Relaxed surfaces of LiFeSiO4 (C2221)

Miller indices refer to the conventional cell with roughly a = 7.5 Å, b = 7.1 Å, c = 6.4 Å. A slab's termination, or an adsorbate's site, needn't be the most stable one. Unless it was free, the lattice is the bulk crystal's, which may come from another functional.

A (101) slab (10 Fe, 10 Li, 40 O and 10 Si atoms), relaxed in r2SCAN:
70
Lattice="7.1541 0 0 0 9.8139 0 0 0 25.9514" pbc="T T F"
O 1.787 1.52 7.281
O 0.16 3.758 7.258
O 2.123 6.177 7.408
O 3.449 8.647 7.381
Li 0.312 5.484 7.613
Si 1.025 2.765 8.079
Fe 2.858 0.385 8.175
Si 2.575 7.538 8.172
Li 7.055 0.138 8.368
Fe 3.189 5.048 8.643
O 1.359 8.518 8.786
O 2.202 3.528 8.987
O 0.181 1.824 9.167
O 3.369 6.821 9.401
O 4.764 4.348 9.456
O 3.918 1.013 9.579
O 6.788 6.131 9.579
O 5.892 9.048 9.643
Fe 0.089 7.85 10.126
Li 3.618 2.853 10.168
Si 5.85 5.083 10.424
Si 4.889 0.137 10.561
Fe 7.139 2.229 10.948
Li 3.748 7.23 11.11
O 6.792 4.028 11.246
O 5.767 1.088 11.544
O 3.966 9.033 11.534
O 5.036 5.871 11.611
O 0.437 8.155 11.937
O 1.348 1.47 12.017
O 3.238 3.36 12.067
O 2.289 6.273 12.117
Fe 3.655 5.092 12.625
Li 7.139 0.148 12.781
Si 2.307 2.375 12.975
Si 1.348 7.281 12.976
Li 7.137 4.6 13.166
Fe 3.651 9.471 13.33
O 2.285 8.289 13.839
O 3.236 1.39 13.886
O 1.346 3.279 13.932
O 0.434 6.406 14.013
O 5.032 8.69 14.341
O 5.763 3.66 14.403
O 3.969 5.531 14.422
O 6.793 0.715 14.699
Li 3.746 7.332 14.843
Fe 7.135 2.516 14.995
Si 4.893 4.612 15.392
Si 5.85 9.477 15.525
Li 3.619 1.899 15.784
Fe 0.092 6.712 15.825
O 5.9 5.51 16.31
O 3.922 3.737 16.376
O 6.788 8.431 16.371
O 4.767 0.404 16.494
O 3.379 7.746 16.554
O 0.168 2.912 16.778
O 2.207 1.227 16.97
O 1.367 6.047 17.161
Fe 3.192 9.518 17.309
Li 7.071 4.602 17.581
Fe 2.866 4.367 17.78
Si 2.58 7.028 17.78
Si 1.02 1.986 17.87
Li 0.313 9.079 18.34
O 2.124 8.389 18.542
O 3.451 5.92 18.575
O 0.165 0.99 18.699
O 1.769 3.246 18.659

A (111) slab (6 Fe, 6 Li, 24 O and 6 Si atoms), relaxed in r2SCAN with the first 14 atoms held:
42
Lattice="5.0988 0 0 0.0799 8.3362 0 0 0 25.3164" pbc="T T F"
O 3.714 5.324 11.104
Li 4.095 7.223 11.472
O 0.994 7.525 11.616
Li 0.924 2.705 11.924
O 4.025 2.921 12.18
Si 3.404 4.408 12.417
O 1.8 4.296 12.691
O 3.139 0.029 12.818
Si 1.615 8.129 12.996
O 0.823 1.225 13.304
Fe 4.071 1.53 13.444
O 4.116 5.067 13.726
Fe 0.867 5.28 13.985
O 1.305 7.089 14.213
O 3.642 8.289 7.165
Li 4.211 1.553 7.613
O 4.154 5.842 8.243
Li 0.992 5.697 8.262
O 0.878 1.354 8.402
Si 3.507 7.366 8.413
O 3.151 2.958 8.719
O 1.967 7.121 8.965
Si 1.658 2.544 9.205
O 0.808 3.936 9.29
Fe 4.083 4.44 9.446
O 4.3 8.008 9.738
Fe 0.897 0.106 9.89
O 1.692 1.705 10.619
O 3.584 2.398 15.039
Li 3.887 4.238 15.43
O 0.851 4.456 15.797
Li 0.97 8.142 15.879
O 3.948 0.069 16.133
Si 3.285 1.522 16.383
O 1.684 1.401 16.641
O 3.148 5.321 16.795
Si 1.567 5.244 17.104
Fe 4.165 6.825 17.071
Fe 0.632 2.795 17.283
O 0.936 6.718 17.28
O 4.011 2.308 17.599
O 1.227 4.197 18.289
